Relaxed structures: I4mm BaSrTi2O6(110) [perovskite (100)] on P4/nmm ThOS(001)

1 cell of BaSrTi2O6(110) on 2 of ThOS(001), with [1-1-1] along [110]; the film is strained by +0.6% and +0.1% in the plane and +0.0% along its normal. The learned potential PET-MAD placed the film on the substrate, for up to three pairs of terminations. DFT then relaxed up to 6 Å on each side of the interface, with the rest of the substrate held and the rest of the film rigid, and the same atoms of each slab alone.

The interface (5 Ba, 46 O, 16 S, 5 Sr, 16 Th and 10 Ti atoms), relaxed in r2SCAN+rVV10:
98
Lattice="3.9669 3.9669 0 -3.9669 3.9669 0 0 0 60.48" pbc="T T F"
S -1.99 3.97 7.622
S 1.977 3.97 7.622
Th -0.001 1.981 8.752
Th -0.001 5.948 8.752
O -1.981 1.984 10.083
O -3.965 3.967 10.082
O 0.002 3.967 10.082
O -1.981 5.951 10.083
Th -1.983 3.969 11.423
Th 1.984 3.969 11.423
S 0 1.983 12.51
S 0 5.95 12.51
S -1.983 3.967 14.386
S 1.983 3.967 14.386
Th 0 1.983 15.473
Th 0 5.95 15.473
O 0 0 16.824
O -1.983 1.983 16.824
O 1.983 1.983 16.824
O 0 3.967 16.824
Th -1.983 3.967 18.175
Th 1.983 3.967 18.175
S 0 1.983 19.263
S 0 5.95 19.263
S -1.983 3.967 21.139
S 1.983 3.967 21.139
Th 0 1.983 22.226
Th 0 5.95 22.226
O 0 0 23.577
O -1.983 1.983 23.577
O 1.983 1.983 23.577
O 0 3.967 23.577
Th -1.983 3.967 24.929
Th 1.983 3.967 24.929
S 0 1.983 26.016
S 0 5.95 26.016
S -1.983 3.967 27.892
S 1.983 3.967 27.892
Th 0.001 1.984 28.978
Th 0.001 5.951 28.977
O -1.983 1.985 30.321
O 1.985 1.984 30.32
O -3.964 3.967 30.321
O 0.002 3.967 30.32
Th -1.979 3.971 31.684
Th 1.987 3.971 31.675
S 0.006 1.988 32.69
S 0.003 5.953 32.693
O -0.088 3.93 35.206
O 3.918 3.934 35.206
O -2.016 5.857 35.208
O 1.954 5.898 35.203
Ti -0.189 1.791 35.282
Ti -0.195 5.751 35.281
Sr -2.137 3.809 37.056
Ba 1.858 3.836 37.121
O -0.075 1.909 37.167
O -0.049 5.896 37.165
Ti -0.171 1.808 39.146
O -0.064 3.911 39.141
O 3.888 3.91 39.13
Ti -0.168 5.776 39.145
O -2.036 5.875 39.136
O 1.93 5.873 39.13
O -0.065 1.915 41.094
Ba -2.102 3.845 41.093
Sr 1.846 3.815 41.093
O -0.081 5.874 41.094
Ti -0.163 1.824 43.066
O -0.062 3.904 43.059
O 3.904 3.904 43.073
Ti -0.163 5.791 43.065
O -2.037 5.872 43.063
O 1.93 5.872 43.07
O -0.081 1.907 45.039
Sr -2.121 3.815 45.038
Ba 1.865 3.845 45.038
O -0.065 5.882 45.039
Ti -0.163 1.824 47.01
O -0.063 3.904 47.018
Ti -0.163 5.79 47.011
O -2.037 5.872 47.015
O 1.93 5.872 47.008
O -0.062 7.87 47.004
Ba -2.101 3.845 48.938
Sr 1.84 3.823 48.941
O -0.052 1.924 48.961
O -0.085 5.861 48.965
O 3.87 3.884 50.943
O 1.907 5.846 50.941
Ti -0.145 1.835 50.989
O -0.09 3.884 50.982
Ti -0.143 5.805 50.988
O -2.06 5.854 50.982
Sr -2.128 3.814 52.607
O -0.1 1.882 52.883
Ba 1.862 3.84 52.889
O -0.033 5.91 52.88

The strained slab of I4mm BaSrTi2O6(110) [perovskite (100)] alone (5 Ba, 30 O, 5 Sr and 10 Ti atoms), relaxed in r2SCAN+rVV10:
50
Lattice="3.9669 3.9669 0 -3.9669 3.9669 0 0 0 30.72" pbc="T T F"
O -0.052 3.957 6.521
O 3.951 3.961 6.529
O -1.987 5.891 6.523
O 1.983 5.93 6.527
Ti -0.161 1.819 6.625
Ti -0.167 5.778 6.623
Sr -2.112 3.834 8.329
Ba 1.879 3.857 8.415
O -0.063 1.919 8.478
O -0.049 5.894 8.476
O 3.903 3.922 10.445
O 1.943 5.883 10.447
Ti -0.161 1.819 10.466
O -0.051 3.922 10.461
Ti -0.159 5.786 10.466
O -2.023 5.89 10.457
O -0.055 1.924 12.41
Sr 1.857 3.825 12.41
Ba -2.091 3.854 12.41
O -0.071 5.884 12.41
Ti -0.153 1.833 14.383
O -0.052 3.913 14.376
Ti -0.153 5.8 14.382
O -2.027 5.881 14.379
O 1.94 5.882 14.386
O -0.052 7.88 14.39
O -0.071 1.917 16.355
Sr -2.11 3.825 16.355
Ba 1.875 3.854 16.355
O -0.055 5.891 16.355
Ti -0.153 1.833 18.326
O -0.052 3.913 18.335
Ti -0.153 5.8 18.327
O -2.026 5.882 18.331
O 1.94 5.881 18.324
O -0.052 7.88 18.32
O -0.041 1.934 20.278
Sr 1.85 3.832 20.258
Ba -2.091 3.855 20.255
O -0.075 5.871 20.282
Ti -0.135 1.844 22.306
O -0.08 3.894 22.298
O 3.88 3.894 22.26
Ti -0.132 5.815 22.305
O -2.05 5.863 22.299
O 1.917 5.855 22.257
Sr -2.118 3.824 23.923
O -0.09 1.891 24.2
Ba 1.872 3.85 24.205
O -0.023 5.92 24.196

The interface (5 Ba, 46 O, 16 S, 5 Sr, 16 Th and 10 Ti atoms), relaxed in r2SCAN+rVV10:
98
Lattice="3.9669 3.9669 0 -3.9669 3.9669 0 0 0 60.48" pbc="T T F"
S -1.99 3.97 7.371
S 1.977 3.97 7.371
Th -0.001 1.981 8.501
Th -0.001 5.948 8.501
O -1.981 1.984 9.832
O -3.965 3.967 9.831
O 0.002 3.967 9.831
O -1.981 5.951 9.832
Th -1.983 3.969 11.172
Th 1.984 3.969 11.172
S 0 1.983 12.258
S 0 5.95 12.258
S -1.983 3.967 14.135
S 1.983 3.967 14.135
Th 0 1.983 15.222
Th 0 5.95 15.222
O 0 0 16.573
O -1.983 1.983 16.573
O 1.983 1.983 16.573
O 0 3.967 16.573
Th -1.983 3.967 17.924
Th 1.983 3.967 17.924
S 0 1.983 19.011
S 0 5.95 19.011
S -1.983 3.967 20.888
S 1.983 3.967 20.888
Th 0 1.983 21.975
Th 0 5.95 21.975
O 0 0 23.326
O -1.983 1.983 23.326
O 1.983 1.983 23.326
O 0 3.967 23.326
Th -1.983 3.967 24.677
Th 1.983 3.967 24.677
S 0 1.983 25.764
S 0 5.95 25.764
S -1.983 3.967 27.641
S 1.983 3.967 27.641
Th -0.002 1.982 28.722
Th -0.001 5.949 28.705
O -0.002 3.975 30.067
O -1.976 5.949 30.067
O 1.971 5.949 30.067
O -0.002 7.922 30.067
Th -1.986 3.965 31.408
Th 1.98 3.964 31.408
S -0.002 1.982 32.43
S -0.003 5.949 32.562
O 1.93 3.913 35.427
O -2.003 3.952 35.428
Ba -0.076 1.914 35.504
Sr -0.092 5.868 35.664
Ti -2.078 3.882 37.329
Ti 1.887 3.879 37.328
O 1.926 1.945 37.386
O -0.041 3.915 37.385
O 1.929 5.911 37.369
O -0.041 7.882 37.369
Sr -0.1 1.893 39.37
O -2.029 3.925 39.361
O 1.957 3.943 39.363
Ba -0.077 5.879 39.372
O 1.957 1.965 41.317
Ti -2.11 3.852 41.308
O -0.017 3.934 41.313
Ti 1.857 3.852 41.309
O 1.958 5.932 41.302
O -0.017 7.9 41.306
Ba -0.082 1.907 43.281
O -2.012 3.943 43.282
O 1.939 3.936 43.282
Sr -0.101 5.844 43.281
O 1.958 1.965 45.247
Ti -2.11 3.852 45.254
O -0.017 3.933 45.251
Ti 1.857 3.852 45.253
O 1.957 5.932 45.261
O -0.017 7.901 45.258
Sr -0.101 1.877 47.226
O -2.028 3.936 47.227
O 1.955 3.943 47.227
Ba -0.082 5.873 47.226
O 1.95 1.976 49.191
Ti -2.116 3.84 49.167
Ti 1.848 3.839 49.166
O -0.009 3.934 49.189
O 1.961 5.943 49.175
O -0.008 7.911 49.179
Ba -0.081 1.905 51.211
O -2.008 3.943 51.156
O 1.947 3.937 51.154
Sr -0.104 5.852 51.297
Ti -2.124 3.831 53.013
Ti 1.849 3.838 53.009
O 1.995 2.011 53.114
O 0.028 3.982 53.116
O 1.958 5.975 53.121
O 0.025 7.906 53.118

The strained slab of I4mm BaSrTi2O6(110) [perovskite (100)] alone (5 Ba, 30 O, 5 Sr and 10 Ti atoms), relaxed in r2SCAN+rVV10:
50
Lattice="3.9669 3.9669 0 -3.9669 3.9669 0 0 0 30.72" pbc="T T F"
Ba -0.083 1.907 6.512
O 1.923 3.907 6.517
O -1.989 3.967 6.518
Sr -0.106 5.853 6.792
Ti -2.084 3.873 8.414
Ti 1.88 3.869 8.413
O 1.929 5.912 8.426
O -0.044 7.886 8.427
O 1.921 1.945 8.461
O -0.043 3.909 8.459
O -2.031 3.922 10.432
O 1.961 3.949 10.436
Sr -0.106 1.889 10.458
Ba -0.08 5.876 10.466
O 1.956 1.965 12.4
Ti -2.111 3.852 12.392
O -0.018 3.933 12.397
Ti 1.856 3.852 12.393
O 1.957 5.932 12.386
O -0.018 7.9 12.389
Ba -0.083 1.906 14.365
O -2.013 3.943 14.365
O 1.938 3.935 14.365
Sr -0.102 5.843 14.365
O 1.957 1.965 16.331
Ti -2.111 3.852 16.337
O -0.018 3.933 16.334
Ti 1.856 3.852 16.337
O 1.956 5.932 16.345
O -0.018 7.9 16.341
Sr -0.102 1.877 18.31
O -2.029 3.935 18.31
O 1.954 3.943 18.31
Ba -0.083 5.873 18.31
Ti 1.847 3.839 20.25
O 1.949 1.976 20.275
Ti -2.117 3.84 20.251
O -0.01 3.934 20.272
O 1.96 5.943 20.258
O -0.009 7.911 20.262
O -2.009 3.943 22.239
O 1.946 3.937 22.237
Ba -0.082 1.905 22.294
Sr -0.104 5.852 22.381
Ti -2.125 3.831 24.096
Ti 1.848 3.838 24.093
O 1.994 2.01 24.198
O 0.027 3.982 24.199
O 1.957 5.975 24.205
O 0.024 7.906 24.202
